Relaxed surfaces of Zr3Pd4Bi4 (I-42m)

Miller indices refer to the conventional cell with roughly a = 6.5 Å, c = 12.8 Å. A slab's termination, or an adsorbate's site, needn't be the most stable one. Unless it was free, the lattice is the bulk crystal's, which may come from another functional.

A (101) slab (16 Bi, 16 Pd and 12 Zr atoms), relaxed in r2SCAN:
44
Lattice="6.4831 0 0 0 14.2737 0 0 0 26.5516" pbc="T T F"
Bi 0.285 1.65 7.694
Pd 4.742 6.29 8.377
Pd 1.528 13.488 8.388
Bi 3.055 4.074 8.705
Bi 6.395 11.199 8.666
Zr 6.38 4.271 9.093
Zr 3.243 11.406 9.076
Pd 4.897 2.186 9.825
Pd 1.779 9.329 9.784
Bi 0.047 7.192 10.324
Zr 0.006 14.256 10.349
Zr 3.265 7.093 10.396
Bi 3.261 14.264 10.392
Pd 1.717 4.981 11.012
Pd 4.979 12.09 10.979
Zr 3.212 2.862 11.833
Zr 0.023 9.991 11.806
Bi 6.462 3.033 11.979
Bi 3.268 10.153 11.965
Pd 1.501 0.779 12.458
Pd 4.778 7.911 12.467
Bi 3.25 5.675 13.286
Bi 0.008 12.791 13.266
Pd 4.743 3.413 14.093
Pd 1.537 10.555 14.084
Bi 3.221 1.16 14.572
Bi 0.026 8.313 14.586
Zr 6.453 1.33 14.719
Zr 3.265 8.475 14.746
Pd 4.958 13.485 15.54
Pd 1.738 6.376 15.572
Bi 0.02 4.202 16.16
Zr 3.247 4.21 16.203
Bi 3.288 11.274 16.228
Zr 0.023 11.373 16.155
Pd 1.656 2.006 16.727
Pd 5.021 9.137 16.768
Zr 0.002 7.06 17.475
Zr 3.138 14.195 17.458
Bi 6.297 0.119 17.846
Bi 3.153 7.267 17.886
Pd 4.769 4.978 18.163
Pd 1.501 12.176 18.175
Bi 3.526 2.542 18.858

A (101) slab (8 Bi, 8 Pd and 6 Zr atoms), relaxed in r2SCAN with the first 8 atoms held:
22
Lattice="6.4831 0 0 -3.2415 7.1369 0 0 0 25.7653" pbc="T T F"
Pd 1.724 4.977 10.99
Zr 3.242 2.832 11.832
Bi 0 3.03 11.933
Pd 1.517 0.782 12.49
Bi 3.242 5.665 13.276
Pd 4.759 3.41 14.062
Bi 3.242 1.162 14.619
Zr 0 1.36 14.72
Bi 0.272 1.629 7.659
Pd -1.73 6.369 8.369
Bi 3.13 4.082 8.71
Zr -0.059 4.249 9.047
Pd 4.921 2.174 9.807
Bi 3.257 0.001 10.391
Zr 3.247 7.116 10.354
Pd 1.732 6.358 15.546
Zr 3.268 4.24 16.146
Bi 0.033 4.168 16.215
Pd 1.745 2.026 16.764
Zr -0.031 7.059 17.44
Bi 6.305 0.18 17.892
Pd -1.726 5.13 18.139

A (100) slab (16 Bi, 16 Pd and 12 Zr atoms), relaxed in r2SCAN:
44
Lattice="6.4831 0 0 0 12.7165 0 0 0 27.759" pbc="T T F"
Pd 4.978 1.732 7.731
Pd 1.505 10.985 7.731
Bi 3.242 0 8.942
Bi 0.226 3.517 8.88
Bi 6.257 9.199 8.88
Bi 3.242 6.358 8.993
Zr 3.29 3.314 9.144
Zr 3.193 9.403 9.144
Zr 0 0 9.16
Pd 1.562 1.659 10.563
Pd 4.921 11.057 10.563
Pd 4.885 4.732 10.731
Pd 1.598 7.984 10.731
Zr 0.068 3.197 12.22
Zr 3.242 6.358 12.197
Zr 6.415 9.52 12.22
Bi 0 0 12.269
Bi 3.322 2.977 12.263
Bi 0 6.358 12.348
Bi 3.161 9.74 12.263
Pd 1.782 4.689 13.771
Pd 4.701 8.028 13.771
Pd 5.024 1.669 13.988
Pd 1.459 11.047 13.988
Bi 3.242 0 15.411
Zr 3.31 3.161 15.539
Bi 0.081 3.381 15.496
Bi 3.242 6.358 15.49
Bi 6.402 9.335 15.496
Zr 3.173 9.555 15.539
Zr 0 0 15.562
Pd 1.643 1.626 17.028
Pd 4.84 11.09 17.028
Pd 4.804 4.699 17.196
Pd 1.679 8.017 17.196
Zr 0.048 3.044 18.615
Zr 3.242 6.358 18.599
Zr 6.435 9.672 18.615
Bi 0 0 18.766
Bi 0 6.358 18.817
Bi 3.468 2.841 18.879
Bi 3.015 9.875 18.879
Pd 1.737 4.626 20.028
Pd 4.746 8.09 20.028

A (001) slab (8 Bi, 8 Pd and 6 Zr atoms), relaxed in r2SCAN with the first 9 atoms held:
22
Lattice="6.4831 0 0 0 6.4831 0 0 0 27.7165" pbc="T T F"
Bi 3.242 0 12.207
Bi 0 3.242 12.207
Zr 3.242 3.242 12.207
Pd 1.724 1.724 13.858
Pd 4.759 4.759 13.858
Bi 0 0 15.164
Zr 3.242 0 15.386
Zr 0 3.242 15.386
Bi 3.242 3.242 15.609
Pd 1.585 1.585 7.784
Bi 3.394 3.394 8.689
Bi 6.322 6.322 8.89
Zr 3.238 0.014 9.151
Zr 0.014 3.238 9.151
Pd 4.768 1.706 10.559
Pd 1.706 4.768 10.559
Pd 4.95 1.52 16.903
Pd 1.52 4.95 16.903
Zr 6.456 6.456 18.462
Bi 3.088 0.211 18.623
Bi 0.211 3.088 18.623
Pd 4.882 4.882 19.541

A (110) slab (12 Bi, 12 Pd and 9 Zr atoms), relaxed in r2SCAN with the first 11 atoms held:
33
Lattice="7.8385 0 0 -2.4765 7.437 0 0 0 26.607" pbc="T T F"
Pd 4.02 2.753 12.084
Zr 3.919 0 12.231
Bi 1.341 1.859 12.231
Zr -1.238 3.719 12.231
Bi 4.022 5.578 12.231
Pd -1.137 6.471 12.377
Zr 0 0 14.523
Bi 5.079 1.989 14.523
Pd -0.085 2.706 14.523
Bi 0.283 5.448 14.523
Pd 2.768 6.662 14.523
Bi 1.231 1.986 7.411
Bi 3.867 5.641 7.411
Zr 3.777 0.033 7.798
Pd 3.995 2.771 7.756
Zr 6.525 3.843 7.798
Pd -1.28 6.574 7.822
Bi 5.438 1.731 9.904
Pd 0.089 2.937 9.918
Zr 2.702 3.703 9.896
Pd 2.604 6.425 9.918
Bi -0.044 5.683 9.993
Pd -1.089 6.437 16.738
Bi 1.273 1.796 16.819
Pd 3.926 2.821 16.83
Bi 4.06 5.662 16.819
Zr 3.915 0.038 16.873
Zr 6.563 3.711 16.873
Zr 2.515 3.838 18.809
Pd -0.088 2.957 19.004
Pd 2.529 6.587 19.004
Bi 4.991 2.053 19.293
Bi -0.085 5.712 19.341

A (102) slab (20 Bi, 20 Pd and 15 Zr atoms), relaxed in r2SCAN:
55
Lattice="6.4831 0 0 0 18.1612 0 0 0 24.3965" pbc="T T F"
Bi 6.383 6.44 7.312
Bi 6.244 15.973 7.438
Bi 6.342 2.14 7.535
Pd 1.563 8.664 7.704
Bi 0.289 11.151 7.695
Pd 1.43 13.725 7.667
Zr 3.24 6.506 7.76
Zr 3.167 2.134 7.872
Pd 1.708 4.327 7.882
Zr 3.074 15.89 7.88
Pd 1.568 18.089 8.068
Bi 3.297 13.268 9.659
Pd 4.98 6.62 9.793
Zr 0.045 8.843 9.82
Bi 3.301 8.894 9.845
Zr 0.03 13.49 9.837
Pd 5.035 11.124 9.939
Pd 4.796 15.626 9.928
Pd 4.762 2.235 9.98
Zr 0.003 4.351 9.973
Bi 3.366 18.018 10.08
Bi 3.234 4.531 10.197
Pd 1.785 13.433 11.981
Bi 0.036 1.896 12.113
Pd 1.537 8.977 12.071
Zr 3.274 11.111 12.082
Bi 0.014 6.59 12.198
Bi 0.045 15.67 12.198
Zr 3.286 15.67 12.198
Zr 3.274 2.069 12.315
Pd 1.537 4.203 12.326
Bi 0.036 11.283 12.283
Pd 1.785 17.908 12.416
Bi 3.234 8.649 14.2
Bi 3.366 13.323 14.316
Zr 0.003 8.828 14.423
Pd 4.762 10.944 14.417
Pd 5.035 2.056 14.457
Pd 4.796 15.715 14.469
Zr 0.045 4.337 14.577
Bi 3.301 4.285 14.552
Pd 4.98 6.559 14.603
Zr 0.03 17.851 14.559
Bi 3.297 18.073 14.738
Pd 1.568 13.252 16.328
Pd 1.708 8.852 16.515
Zr 3.167 11.045 16.525
Zr 3.074 15.451 16.516
Zr 3.24 6.673 16.636
Bi 0.289 2.029 16.701
Pd 1.563 4.515 16.693
Pd 1.43 17.616 16.73
Bi 6.342 11.04 16.861
Bi 6.244 15.368 16.959
Bi 6.383 6.74 17.085

A (103) slab (24 Bi, 24 Pd and 18 Zr atoms), relaxed in r2SCAN:
66
Lattice="6.4831 0 0 0 23.2375 0 0 0 25.6434" pbc="T T F"
Bi 3.202 23.187 7.468
Zr 6.359 23.135 7.769
Bi 6.094 16.104 7.956
Bi 3.175 4.322 8.07
Pd 1.397 13.988 8.074
Pd 4.976 2.129 8.19
Zr 0.04 4.261 8.533
Zr 3.054 15.972 8.619
Pd 1.419 18.113 8.837
Pd 4.889 6.37 8.944
Bi 6.397 20.527 9.147
Bi 3.548 8.781 9.371
Pd 4.882 11.22 9.779
Pd 1.492 22.867 9.784
Bi 3.226 13.348 10.1
Zr 3.251 1.706 10.19
Zr 6.472 13.458 10.237
Bi 0.011 1.854 10.501
Pd 1.783 3.976 10.529
Pd 4.911 15.635 10.506
Zr 6.447 17.829 10.945
Bi 3.204 17.886 10.974
Zr 3.372 6.128 11.055
Bi 0.136 6.188 11.097
Pd 4.945 19.988 11.537
Pd 1.889 8.333 11.636
Bi 0.174 10.506 11.697
Bi 3.218 22.138 11.792
Zr 3.38 10.644 11.888
Zr 6.46 22.22 11.949
Pd 1.623 12.781 12.339
Pd 4.742 1.081 12.472
Bi 0.048 15.126 12.791
Bi 3.289 3.451 12.853
Pd 1.501 17.496 13.172
Pd 4.865 5.797 13.305
Zr 3.219 19.595 13.694
Zr 0.138 7.934 13.755
Bi 3.415 8.072 13.946
Bi 6.459 19.677 13.851
Pd 5.131 10.245 14.007
Pd 1.704 21.827 14.106
Bi 3.378 12.39 14.546
Zr 0.13 12.45 14.588
Zr 3.206 0.749 14.698
Bi 6.445 0.692 14.669
Pd 1.669 2.943 15.138
Pd 5.024 14.602 15.115
Bi 3.253 16.724 15.142
Zr 3.231 5.12 15.406
Bi 6.468 5.23 15.544
Zr 0.009 16.872 15.454
Pd 1.64 7.358 15.864
Pd 4.733 18.948 15.859
Bi 0.307 9.796 16.272
Bi 3.156 21.289 16.497
Pd 1.648 12.207 16.699
Pd 4.66 0.464 16.806
Zr 6.296 2.606 17.024
Zr 3.281 14.316 17.11
Pd 1.734 16.448 17.454
Pd 4.639 4.59 17.57
Bi 6.416 14.256 17.574
Bi 2.852 2.474 17.687
Zr 3.117 18.68 17.875
Bi 6.443 18.628 18.175
